Relaxed structures from a DFT study of an O vacancy holding one H in amorphous In-Ga oxide (In:Ga = 3:1)

They can include metastable forms and reference structures, such as a clean host or a free molecule. Learned potentials proposed many of the starting structures, and made any amorphous part.

A periodic cell (Ga18HIn54O107, charge +1), relaxed in r2SCAN:
180
Lattice="13.3473 0 0 0 13.3473 0 0 0 13.3473" pbc="T T T"
In 10.181 4.493 0.04
In 5.841 9.809 0.12
In 8.308 12.055 0.06
O 10.278 0.256 0.23
O 3.621 4.89 0.305
In 8 7.005 0.263
O 7.382 0.645 0.358
Ga 5.483 5.178 0.513
O 4.364 0.623 0.654
In 3.73 2.696 0.776
O 5.791 3.377 0.769
O 1.858 1.561 0.882
In 10.43 9.885 0.858
In 0.272 10.928 0.961
In 1.846 5.795 1.173
O 9.447 6.017 1.317
In 3.042 9.051 1.295
O 13.321 6.843 1.368
O 6.822 11.11 1.434
O 11.549 3.873 1.471
O 6.341 6.44 1.532
In 0.075 2.514 1.605
In 2.643 13.055 1.572
In 7.417 2.377 1.69
O 8.928 8.652 1.77
O 9.483 11.617 1.851
O 3.292 11.104 2.046
O 5.032 9.197 2.076
Ga 10.391 13.274 2.195
O 3.077 7.117 2.267
O 1.24 9.432 2.292
O 11.946 10.043 2.255
O 11.771 1.283 2.455
O 1.001 4.381 2.496
O 0.799 12.265 2.547
In 12.435 5.344 2.834
Ga 9.578 7.191 2.771
O 9.027 1.061 2.899
O 3.627 3.029 2.86
O 8.443 3.782 2.968
In 12.951 8.283 3.001
In 8.074 10.332 2.978
In 5.159 11.271 3.054
In 10.347 2.777 3.204
In 5.615 7.493 3.175
O 11.288 7.067 3.308
O 6.345 1.669 3.408
O 3.947 13.286 3.415
O 0.924 1.894 3.515
Ga 4.55 1.688 3.647
In 1.876 10.853 3.804
O 11.33 12.463 3.755
In 13.129 0.262 3.911
Ga 7.63 5.105 3.982
O 6.829 9.002 4.022
Ga 11.439 10.673 4.041
O 5.833 5.536 4.117
O 8.374 6.802 4.074
O 6.89 11.807 4.096
O 11.759 3.911 4.176
In 2.456 7.091 4.24
In 2.049 3.424 4.293
O 0.417 6.661 4.286
O 9.711 9.992 4.327
In 7.581 0.381 4.498
O 12.89 9.7 4.678
O 3.877 10.956 4.808
O 4.322 7.721 4.973
O 2.081 9.097 5.108
O 2.781 5.226 5.201
O 1.453 12.521 5.16
O 3.786 1.885 5.392
O 10.129 2.151 5.529
In 3.518 12.971 5.556
O 8.118 4.642 5.695
In 7.538 8.197 5.755
Ga 3.962 9.399 5.831
O 8.833 12.707 5.841
O 12.524 0.827 5.904
In 4.768 5.654 5.936
Ga 9.327 10.946 5.861
In 11.983 3.098 6.075
Ga 8.648 3.002 6.16
O 0.684 3.629 6.174
In 0.32 5.789 6.247
Ga 0.571 9.237 6.189
O 7.315 1.735 6.25
O 11.063 11.26 6.354
In 10.66 0.143 6.549
O 5.362 13.172 6.497
O 11.649 5.354 6.606
O 5.718 9.595 6.575
In 5.238 2.028 6.929
O 6.312 6.889 6.877
O 8.269 9.939 6.933
In 0.48 12.727 7.005
O 0.44 7.703 7.148
O 8.962 7.161 7.224
O 5.582 4.143 7.292
In 6.363 11.47 7.264
O 0.393 10.607 7.378
Ga 10.704 6.563 7.543
In 7.695 5.431 7.628
O 3.347 9.356 7.638
O 3.894 6.366 7.848
O 2.641 12.386 7.762
O 8.749 3.517 7.97
O 11.256 8.281 8.144
O 0.993 1.163 8.198
In 5.146 8.259 8.235
In 11.824 10.57 8.22
O 11.965 2.763 8.306
O 0.838 5.351 8.297
O 12.084 12.723 8.297
O 9.772 0.852 8.358
In 0.783 3.3 8.393
O 3.782 1.985 8.515
In 7.845 1.54 8.586
In 8.922 8.851 8.677
Ga 3.258 10.852 8.737
O 7.538 12.537 8.721
Ga 2.636 0.57 8.815
H 6.145 1.759 8.787
Ga 2.354 6.231 8.848
O 5.058 11.268 9.011
In 4.985 4.951 9.197
O 10.319 5.602 9.153
In 13.081 7.888 9.223
O 6.936 8.753 9.282
O 10.037 10.649 9.391
In 10.354 3.517 9.454
In 12.533 0.965 9.569
O 7.008 5.685 9.62
In 9.556 12.617 9.724
O 1.672 7.602 9.812
O 2.979 4.797 9.896
O 12.654 9.868 10.149
O 4.562 7.552 10.224
O 2.444 10.392 10.305
O 0.414 2.614 10.425
In 6.294 12.223 10.397
O 8.628 2.626 10.455
O 9.56 8.124 10.521
O 2.911 0.345 10.584
In 4.336 2.007 10.617
O 5.592 3.625 10.657
Ga 10.427 6.528 10.764
O 10.874 0.575 10.938
O 12.267 6.841 10.91
In 6.559 7.445 10.868
O 0.082 13.067 11.03
O 5.781 0.72 11.246
In 7.492 4.222 11.346
In 2.873 8.468 11.268
In 10.793 9.687 11.254
O 8.303 12.917 11.345
In 0.775 11.099 11.356
O 11.147 3.74 11.524
In 2.37 4.698 11.838
Ga 12.846 3.223 11.925
O 9.211 5.718 11.924
O 2.998 2.665 12.073
In 1.571 0.882 12.156
In 9.066 1.392 12.177
O 6.502 5.766 12.378
O 6.026 11.656 12.389
O 1.89 6.746 12.501
O 7.143 8.517 12.53
O 9.399 10.543 12.527
Ga 11.856 13.317 12.476
In 13.232 7.594 12.694
O 1.014 9.439 12.739
O 4.01 9.069 12.845
O 12.849 1.588 12.924
O 0.628 4.249 12.94
O 11.392 8.545 12.926
O 12.163 11.506 12.885
Ga 5.74 0.109 12.988
O 1.627 12.244 13.134
O 8.554 3.16 13.226

A periodic cell (Ga18HIn54O107, charge +1), relaxed in HSE06:
180
Lattice="13.3473 0 0 0 13.3473 0 0 0 13.3473" pbc="T T T"
In 10.164 4.489 0.03
In 5.829 9.796 0.113
In 8.305 12.047 0.061
O 10.29 0.277 0.228
O 3.611 4.892 0.327
In 7.97 6.994 0.254
O 7.377 0.632 0.379
Ga 5.473 5.175 0.518
O 4.359 0.626 0.657
In 3.722 2.694 0.792
O 5.777 3.38 0.794
In 10.43 9.884 0.843
O 1.855 1.557 0.897
In 0.284 10.938 0.971
In 1.836 5.817 1.17
O 9.42 6.019 1.291
In 3.055 9.052 1.331
O 13.322 6.853 1.361
O 6.841 11.069 1.41
O 11.539 3.883 1.454
O 6.311 6.461 1.516
In 0.065 2.51 1.601
In 2.656 13.049 1.574
In 7.406 2.376 1.69
O 8.944 8.654 1.764
O 9.491 11.619 1.833
O 5.04 9.194 2.093
O 3.307 11.104 2.057
O 11.954 10.022 2.225
Ga 10.398 13.279 2.184
O 3.041 7.128 2.28
O 1.244 9.45 2.296
O 11.769 1.297 2.455
O 0.986 4.389 2.471
O 0.822 12.268 2.558
Ga 9.584 7.185 2.748
In 12.427 5.34 2.817
O 9.04 1.064 2.897
O 3.616 3.003 2.872
O 8.434 3.774 2.965
In 12.965 8.276 2.996
In 8.081 10.327 2.965
In 5.164 11.263 3.054
In 10.339 2.78 3.184
In 5.636 7.501 3.189
O 11.3 7.061 3.261
O 6.348 1.652 3.402
O 3.951 13.278 3.414
O 0.887 1.927 3.523
Ga 4.556 1.674 3.656
O 11.367 12.451 3.707
In 1.894 10.862 3.806
In 13.136 0.268 3.906
Ga 7.649 5.105 3.994
O 6.867 8.984 4.028
Ga 11.439 10.665 3.983
O 6.896 11.819 4.037
O 5.859 5.562 4.122
O 8.412 6.787 4.074
O 11.707 3.939 4.161
In 2.03 3.452 4.259
O 0.427 6.658 4.295
In 2.458 7.093 4.254
O 9.716 10.025 4.314
In 7.598 0.374 4.476
O 12.848 9.673 4.67
O 3.883 10.948 4.806
O 4.314 7.729 4.975
O 2.066 9.108 5.106
O 2.814 5.218 5.169
O 1.471 12.522 5.167
O 3.819 1.841 5.404
O 10.127 2.159 5.548
In 3.529 12.961 5.55
O 8.11 4.63 5.708
In 7.558 8.19 5.761
Ga 3.96 9.401 5.839
O 8.856 12.715 5.797
O 12.515 0.812 5.889
In 4.78 5.651 5.929
Ga 9.332 10.953 5.86
In 11.963 3.113 6.043
O 0.647 3.652 6.14
O 7.313 1.72 6.242
Ga 8.636 2.991 6.173
Ga 0.544 9.237 6.176
In 0.308 5.805 6.26
O 11.04 11.29 6.399
O 5.348 13.131 6.524
In 10.659 0.147 6.561
O 11.657 5.362 6.628
O 5.717 9.599 6.592
In 5.258 1.987 6.928
O 6.324 6.884 6.856
O 8.295 9.907 6.914
In 0.488 12.738 7
O 8.97 7.149 7.238
O 0.429 7.711 7.152
O 5.569 4.112 7.257
In 6.322 11.452 7.323
O 0.368 10.614 7.351
In 7.701 5.443 7.625
Ga 10.714 6.572 7.562
O 3.356 9.362 7.641
O 2.621 12.39 7.79
O 3.934 6.351 7.871
O 8.744 3.517 7.98
O 1.006 1.19 8.182
In 5.147 8.249 8.233
O 11.266 8.283 8.156
In 11.824 10.602 8.23
O 11.931 2.753 8.283
O 0.926 5.321 8.264
O 12.124 12.742 8.299
O 9.74 0.798 8.363
In 0.718 3.298 8.354
O 3.844 1.952 8.537
In 7.866 1.568 8.613
In 8.924 8.853 8.673
Ga 3.233 10.848 8.749
Ga 2.636 0.588 8.816
H 6.171 1.692 8.801
O 7.52 12.467 8.761
Ga 2.394 6.235 8.878
O 5.025 11.263 9.051
In 4.999 4.862 9.156
O 10.335 5.6 9.162
In 13.093 7.927 9.23
O 6.947 8.704 9.264
O 10.04 10.654 9.396
In 10.366 3.533 9.463
In 12.541 0.961 9.58
O 6.974 5.672 9.604
In 9.522 12.599 9.75
O 1.67 7.598 9.819
O 3.047 4.85 9.956
O 12.642 9.889 10.146
O 4.544 7.661 10.234
O 2.402 10.397 10.308
O 0.368 2.635 10.387
In 6.266 12.22 10.416
O 8.655 2.637 10.464
O 9.569 8.125 10.505
O 2.88 0.383 10.591
In 4.33 1.997 10.648
O 5.636 3.568 10.621
Ga 10.433 6.534 10.765
O 10.877 0.561 10.933
O 12.269 6.872 10.908
In 6.517 7.433 10.857
O 0.09 13.08 11.046
In 10.786 9.673 11.24
O 5.75 0.694 11.267
In 7.497 4.226 11.33
In 2.854 8.499 11.282
In 0.753 11.112 11.372
O 8.295 12.939 11.368
O 11.15 3.751 11.528
Ga 12.851 3.233 11.913
In 2.383 4.711 11.86
O 9.208 5.711 11.909
O 3.002 2.675 12.093
In 1.575 0.873 12.183
In 9.076 1.392 12.184
O 6.49 5.745 12.371
O 6.023 11.647 12.396
O 1.885 6.759 12.514
O 7.109 8.49 12.52
O 9.426 10.568 12.515
Ga 11.862 13.33 12.476
In 13.23 7.609 12.695
O 0.987 9.454 12.73
O 12.863 1.603 12.917
O 0.634 4.263 12.91
O 11.393 8.559 12.911
O 3.98 9.094 12.873
O 12.195 11.537 12.907
Ga 5.741 0.097 13.007
O 1.641 12.248 13.149
O 8.55 3.149 13.223

A periodic cell (Ga18HIn54O107, charge -1), relaxed in r2SCAN:
180
Lattice="13.3473 0 0 0 13.3473 0 0 0 13.3473" pbc="T T T"
In 10.172 4.466 0.049
In 5.853 9.832 0.023
In 8.345 12.086 0.033
O 10.285 0.272 0.211
In 8.023 7.017 0.193
O 7.369 0.629 0.39
O 3.633 4.891 0.372
Ga 5.511 5.17 0.519
O 4.374 0.627 0.709
In 3.762 2.7 0.809
O 5.814 3.381 0.837
In 10.464 9.925 0.842
O 1.864 1.602 0.895
In 0.281 10.942 0.97
In 1.854 5.827 1.207
O 9.478 6.057 1.26
In 3.079 9.073 1.335
O 6.878 11.089 1.322
O 13.32 6.855 1.405
O 11.559 3.894 1.488
O 6.364 6.481 1.481
In 0.055 2.535 1.602
In 2.63 13.09 1.598
In 7.453 2.322 1.741
O 8.96 8.669 1.75
O 9.523 11.635 1.828
O 3.303 11.135 2.045
O 5.079 9.241 2.069
Ga 10.385 13.313 2.188
O 3.11 7.135 2.285
O 1.258 9.438 2.303
O 11.968 10.048 2.264
O 11.801 1.278 2.452
O 1.009 4.4 2.511
O 0.8 12.267 2.568
Ga 9.585 7.194 2.737
O 9.056 1.126 2.839
O 3.615 3.035 2.924
O 8.493 3.826 2.876
In 12.435 5.348 2.881
In 8.099 10.361 2.936
In 12.958 8.284 3.024
In 5.189 11.315 3.003
In 5.66 7.515 3.145
In 10.358 2.765 3.283
O 11.285 7.073 3.321
O 3.95 13.303 3.443
O 6.327 1.714 3.478
O 0.938 1.883 3.489
Ga 4.54 1.702 3.716
In 1.901 10.865 3.813
O 11.318 12.48 3.776
In 13.132 0.272 3.921
O 6.942 11.867 3.947
Ga 7.649 5.047 3.975
O 6.916 8.979 4.001
Ga 11.454 10.689 4.039
O 5.86 5.551 4.069
O 8.436 6.736 4.077
O 11.828 3.877 4.205
In 2.456 7.11 4.24
In 2.004 3.432 4.296
O 0.426 6.661 4.33
O 9.731 9.995 4.309
O 12.883 9.686 4.691
In 7.358 0.409 4.803
O 3.925 10.928 4.775
O 4.347 7.72 4.934
O 2.089 9.099 5.1
O 2.767 5.251 5.227
O 1.526 12.511 5.156
O 3.73 1.814 5.482
O 10.222 2.125 5.561
O 8.11 4.434 5.635
In 3.621 12.909 5.589
In 7.659 8.121 5.699
Ga 4.014 9.381 5.8
O 12.586 0.777 5.925
In 4.793 5.683 5.895
Ga 9.351 10.911 5.863
O 8.771 12.636 5.958
Ga 8.473 2.68 6.052
In 12.03 3.105 6.158
O 0.772 3.563 6.199
Ga 0.575 9.193 6.188
O 5.649 13.141 6.208
In 0.489 5.728 6.325
O 11.084 11.268 6.345
In 10.668 0.143 6.526
O 5.763 9.602 6.54
O 11.796 5.315 6.647
O 6.389 6.849 6.792
O 8.34 9.839 6.917
In 0.534 12.689 6.989
In 4.771 2.186 7.241
O 5.614 4.13 7.164
O 9.028 7.033 7.168
O 0.462 7.667 7.166
In 6.435 11.458 7.258
O 0.388 10.557 7.376
In 7.711 5.308 7.547
Ga 10.767 6.489 7.527
O 3.365 9.212 7.571
O 2.671 12.162 7.692
O 8.811 3.435 7.866
O 3.979 6.37 7.856
O 11.262 8.249 8.11
O 1.204 1.028 8.23
In 5.254 8.24 8.175
In 11.833 10.608 8.228
O 12.063 2.714 8.331
O 12.157 12.723 8.291
O 9.775 0.783 8.363
In 1.236 3.205 8.397
O 1.071 5.292 8.355
In 7.879 1.563 8.638
H 6.286 2.164 8.585
In 9.021 8.748 8.64
O 4.509 0.712 8.691
O 3.366 3.113 8.671
Ga 3.283 10.66 8.693
O 7.465 12.609 8.767
Ga 2.749 0.227 8.905
Ga 2.455 6.368 8.914
O 5.088 11.104 8.948
In 4.905 4.782 9.133
O 10.378 5.556 9.147
In 13.067 7.907 9.228
O 7.059 8.607 9.209
In 10.406 3.466 9.392
O 10.034 10.64 9.373
In 12.606 0.976 9.543
O 6.96 5.608 9.544
O 1.662 7.746 9.788
In 9.504 12.591 9.761
O 12.651 9.887 10.148
O 4.601 7.929 10.192
O 3.273 5.432 10.285
O 2.468 10.433 10.306
In 6.031 12.368 10.305
O 0.506 2.583 10.445
O 8.668 2.631 10.422
In 4.259 1.982 10.535
O 9.649 8.084 10.51
O 5.608 3.539 10.629
O 2.852 0.284 10.706
Ga 10.473 6.467 10.767
In 6.51 7.389 10.811
O 10.885 0.581 10.914
O 12.307 6.828 10.921
O 0.049 13.058 11.057
In 10.801 9.68 11.245
O 5.769 0.811 11.308
In 7.475 4.207 11.289
In 2.873 8.493 11.295
In 0.798 11.123 11.36
O 8.282 12.965 11.371
O 11.167 3.752 11.502
Ga 12.867 3.233 11.885
In 2.383 4.702 11.902
O 9.213 5.698 11.905
O 3.022 2.683 12.084
In 1.533 0.932 12.187
In 9.088 1.412 12.162
O 6.489 5.744 12.344
O 5.893 11.687 12.302
O 7.133 8.497 12.454
O 9.406 10.544 12.501
Ga 11.854 13.318 12.454
O 1.875 6.793 12.576
In 13.241 7.61 12.719
O 1.002 9.478 12.733
O 12.84 1.608 12.921
O 0.617 4.258 12.944
O 11.407 8.554 12.931
O 4 9.071 12.88
O 12.135 11.511 12.93
Ga 5.734 0.111 13.004
O 8.539 3.16 13.189
O 1.602 12.274 13.168

A periodic cell (Ga18HIn54O107, charge -1), relaxed in HSE06:
180
Lattice="13.3473 0 0 0 13.3473 0 0 0 13.3473" pbc="T T T"
In 10.166 4.459 0.039
In 5.853 9.815 0.029
In 8.353 12.08 0.039
O 10.319 0.276 0.182
In 8 6.983 0.202
O 7.369 0.614 0.396
O 3.635 4.883 0.388
Ga 5.514 5.151 0.535
O 4.378 0.624 0.712
In 3.766 2.691 0.819
In 10.453 9.903 0.834
O 1.874 1.594 0.903
O 5.814 3.368 0.872
In 0.293 10.952 0.974
In 1.857 5.848 1.197
O 9.457 6.042 1.259
O 6.915 11.04 1.302
O 13.331 6.866 1.395
In 3.088 9.077 1.355
O 11.565 3.904 1.466
O 6.34 6.485 1.484
In 0.064 2.531 1.589
In 2.65 13.08 1.597
In 7.46 2.297 1.763
O 8.976 8.661 1.76
O 9.543 11.636 1.809
O 5.083 9.236 2.085
O 3.321 11.132 2.055
O 11.979 10.033 2.225
Ga 10.414 13.323 2.15
O 3.077 7.15 2.296
O 1.267 9.456 2.31
O 11.834 1.286 2.431
O 1.007 4.413 2.481
O 0.827 12.27 2.572
Ga 9.594 7.181 2.732
O 9.11 1.168 2.753
O 3.616 3.007 2.934
O 8.48 3.816 2.894
In 12.437 5.343 2.857
In 8.108 10.361 2.933
In 12.973 8.282 3.013
In 5.185 11.295 3.023
In 5.674 7.525 3.16
In 10.369 2.774 3.255
O 11.306 7.066 3.277
O 6.337 1.666 3.497
O 0.92 1.92 3.498
O 3.948 13.288 3.453
Ga 4.548 1.68 3.722
O 11.359 12.476 3.72
In 1.916 10.871 3.816
In 13.145 0.284 3.904
O 6.939 11.867 3.898
Ga 7.661 5.05 3.99
O 6.952 8.956 4.01
Ga 11.454 10.69 3.976
O 5.883 5.587 4.089
O 8.48 6.721 4.098
O 11.803 3.898 4.191
In 1.991 3.472 4.258
O 0.436 6.653 4.335
In 2.456 7.11 4.254
O 9.74 10.025 4.294
O 12.847 9.669 4.673
O 3.917 10.908 4.781
In 7.28 0.363 4.89
O 4.336 7.727 4.941
O 2.068 9.101 5.105
O 2.811 5.24 5.191
O 1.544 12.507 5.164
O 3.778 1.764 5.499
O 10.218 2.137 5.558
In 3.63 12.89 5.599
O 8.067 4.421 5.655
In 7.671 8.095 5.708
Ga 3.999 9.376 5.823
O 12.572 0.761 5.898
In 4.8 5.701 5.9
Ga 9.361 10.91 5.863
O 8.797 12.638 5.903
Ga 8.466 2.673 6.048
In 12.012 3.122 6.141
O 0.746 3.603 6.181
Ga 0.54 9.202 6.172
O 5.647 13.005 6.212
In 0.435 5.753 6.331
O 11.066 11.293 6.381
In 10.658 0.153 6.517
O 11.766 5.322 6.65
O 5.751 9.578 6.57
O 6.39 6.846 6.801
O 8.359 9.808 6.896
In 0.526 12.701 6.973
O 5.598 4.155 7.194
O 9.015 7.017 7.196
O 0.432 7.685 7.164
In 4.699 2.273 7.258
O 0.358 10.571 7.348
In 6.403 11.4 7.329
In 7.698 5.303 7.558
Ga 10.755 6.492 7.553
O 3.369 9.227 7.595
O 2.648 12.166 7.719
O 8.806 3.443 7.875
O 3.977 6.38 7.872
O 11.253 8.24 8.129
O 1.198 1.059 8.193
In 5.243 8.229 8.193
In 11.831 10.647 8.239
O 9.735 0.74 8.347
O 12.015 2.703 8.308
O 1.072 5.306 8.331
O 12.181 12.745 8.29
In 1.219 3.228 8.379
O 4.469 0.775 8.648
In 7.889 1.583 8.628
H 6.273 2.07 8.62
In 9.017 8.753 8.64
O 3.334 3.167 8.678
Ga 3.258 10.671 8.72
O 7.464 12.525 8.795
Ga 2.727 0.259 8.887
Ga 2.446 6.369 8.923
O 5.053 11.121 9
In 4.898 4.805 9.159
O 10.392 5.555 9.168
In 13.068 7.939 9.231
O 7.056 8.603 9.21
In 10.408 3.48 9.399
O 10.037 10.646 9.378
In 12.616 0.99 9.533
O 6.949 5.612 9.558
O 1.657 7.745 9.798
In 9.488 12.583 9.766
O 12.639 9.902 10.142
O 4.611 7.93 10.214
O 3.267 5.442 10.299
O 2.435 10.424 10.325
In 6.065 12.335 10.342
O 0.478 2.618 10.393
O 8.681 2.637 10.424
In 4.262 1.978 10.536
O 9.641 8.089 10.503
O 5.62 3.521 10.602
O 2.837 0.329 10.683
Ga 10.477 6.482 10.774
In 6.519 7.389 10.812
O 10.896 0.575 10.89
O 12.305 6.864 10.922
O 0.077 13.076 11.042
In 10.797 9.669 11.235
O 5.735 0.772 11.307
In 7.476 4.195 11.286
In 2.875 8.5 11.302
In 0.772 11.128 11.378
O 8.293 12.975 11.384
O 11.174 3.751 11.506
Ga 12.88 3.242 11.864
In 2.405 4.701 11.917
O 9.223 5.7 11.908
O 3.039 2.685 12.093
In 1.553 0.917 12.202
In 9.112 1.41 12.159
O 5.908 11.673 12.323
O 6.496 5.714 12.356
Ga 11.879 13.328 12.424
O 7.12 8.464 12.47
O 9.439 10.565 12.495
O 1.879 6.802 12.581
In 13.248 7.627 12.718
O 0.989 9.488 12.741
O 12.873 1.618 12.895
O 0.633 4.265 12.912
O 11.414 8.567 12.917
O 3.989 9.086 12.897
O 12.198 11.536 12.902
Ga 5.739 0.103 13.012
O 8.546 3.148 13.174
O 1.625 12.279 13.175

A periodic cell (Ga18HIn54O107, charge +1), relaxed in r2SCAN:
180
Lattice="13.3473 0 0 0 13.3473 0 0 0 13.3473" pbc="T T T"
In 8.312 12.074 0.047
In 10.224 4.51 0.069
In 5.835 9.822 0.106
O 10.247 0.271 0.22
O 7.37 0.668 0.314
O 3.616 4.902 0.309
In 8.039 7.052 0.299
Ga 5.482 5.191 0.5
O 4.345 0.633 0.621
O 5.79 3.386 0.719
In 3.731 2.706 0.788
In 10.461 9.936 0.842
O 1.851 1.581 0.868
In 0.263 10.942 0.99
In 1.853 5.809 1.187
O 9.462 6.016 1.346
In 3.029 9.067 1.27
O 13.328 6.851 1.378
O 6.829 11.119 1.41
O 11.581 3.879 1.487
O 6.353 6.453 1.502
In 0.069 2.52 1.611
In 2.641 13.072 1.576
In 7.418 2.389 1.66
O 8.958 8.655 1.755
O 9.48 11.626 1.841
O 3.294 11.116 2.021
O 5.025 9.21 2.051
Ga 10.399 13.274 2.185
O 3.093 7.132 2.267
O 1.252 9.436 2.315
O 11.951 10.036 2.275
O 11.773 1.284 2.451
O 1.015 4.385 2.499
O 0.811 12.276 2.559
Ga 9.605 7.21 2.785
O 9.035 1.062 2.872
O 3.636 3.029 2.869
O 8.444 3.781 2.948
In 12.451 5.348 2.858
In 12.961 8.288 3.018
In 8.073 10.326 2.957
In 5.155 11.28 3.037
In 5.591 7.498 3.148
In 10.343 2.773 3.212
O 6.333 1.616 3.308
O 11.306 7.068 3.333
O 3.93 13.296 3.416
O 0.932 1.889 3.511
Ga 4.566 1.691 3.664
O 11.338 12.456 3.737
In 1.886 10.858 3.81
In 13.125 0.266 3.915
Ga 7.637 5.106 3.963
O 6.836 8.98 3.992
O 5.839 5.549 4.093
O 8.401 6.796 4.08
Ga 11.441 10.671 4.066
O 6.887 11.795 4.074
O 11.762 3.908 4.178
In 2.461 7.087 4.241
In 2.055 3.418 4.294
O 0.426 6.654 4.3
O 9.708 9.985 4.309
In 7.597 0.372 4.435
O 12.889 9.688 4.699
O 3.875 10.952 4.794
O 4.326 7.714 4.962
O 2.081 9.089 5.115
O 2.783 5.219 5.203
O 1.457 12.519 5.169
O 3.84 1.888 5.421
O 10.134 2.146 5.512
In 3.522 12.975 5.558
O 8.098 4.628 5.67
In 7.561 8.164 5.719
Ga 3.954 9.391 5.817
Ga 9.319 10.94 5.843
O 8.826 12.696 5.819
O 12.511 0.808 5.906
In 4.784 5.644 5.924
O 7.297 1.745 6.086
Ga 8.641 2.988 6.146
In 11.973 3.093 6.074
O 0.684 3.602 6.168
Ga 0.575 9.212 6.202
In 0.347 5.764 6.259
O 11.063 11.247 6.333
O 5.714 9.578 6.542
O 5.349 13.138 6.518
In 10.632 0.15 6.558
O 11.676 5.336 6.626
O 6.327 6.885 6.882
O 8.278 9.893 6.893
In 5.286 2.01 6.991
In 0.453 12.7 6.996
O 8.984 7.136 7.223
O 0.47 7.675 7.169
In 6.343 11.436 7.25
O 5.579 4.181 7.345
O 0.383 10.58 7.394
In 7.715 5.41 7.61
Ga 10.721 6.539 7.563
O 3.346 9.34 7.631
O 3.865 6.407 7.799
O 2.614 12.345 7.768
O 8.77 3.538 7.933
O 0.976 1.123 8.199
In 5.165 8.282 8.209
O 11.272 8.269 8.151
In 11.806 10.559 8.215
O 9.691 0.863 8.339
O 11.961 2.726 8.303
O 0.868 5.288 8.313
O 12.052 12.71 8.292
In 0.762 3.246 8.376
In 7.674 1.461 8.514
O 3.787 1.923 8.546
In 8.931 8.846 8.645
Ga 3.241 10.823 8.738
O 7.542 12.41 8.707
Ga 2.613 0.519 8.81
Ga 2.357 6.208 8.827
O 5.035 11.23 9.015
In 5.019 5.14 9.198
O 10.345 5.581 9.173
In 13.1 7.911 9.237
O 6.944 8.783 9.266
In 10.326 3.475 9.42
O 10.03 10.642 9.385
In 12.517 0.934 9.579
O 7.059 5.69 9.639
In 9.527 12.625 9.697
H 6.266 2.943 9.763
O 1.688 7.566 9.815
O 3.081 4.839 9.939
O 4.627 7.46 10.191
O 12.65 9.87 10.167
O 2.44 10.341 10.312
O 0.414 2.579 10.434
O 5.754 3.467 10.423
In 6.287 12.202 10.38
O 8.62 2.693 10.482
O 9.534 8.099 10.501
O 2.82 0.307 10.599
In 4.235 1.942 10.626
Ga 10.454 6.527 10.763
O 10.848 0.582 10.931
O 12.286 6.858 10.918
In 6.639 7.474 10.853
O 0.021 13.021 11.059
O 5.739 0.715 11.21
In 2.916 8.414 11.244
In 10.76 9.673 11.239
O 8.28 12.922 11.329
In 7.645 4.312 11.412
In 0.792 11.079 11.373
O 11.144 3.776 11.527
In 2.348 4.729 11.843
Ga 12.831 3.224 11.915
O 9.236 5.778 11.976
O 3.014 2.706 12.07
In 1.51 0.877 12.172
In 9.048 1.408 12.152
O 6.449 5.737 12.321
O 5.99 11.661 12.371
O 1.89 6.768 12.509
O 7.148 8.518 12.54
O 9.379 10.541 12.515
Ga 11.822 13.306 12.479
In 13.224 7.617 12.713
O 4.019 9.042 12.823
O 1.001 9.458 12.794
O 12.826 1.589 12.922
O 0.618 4.256 12.925
O 11.369 8.542 12.918
Ga 5.727 0.113 12.965
O 12.104 11.511 12.975
O 1.606 12.251 13.142
O 8.583 3.189 13.241
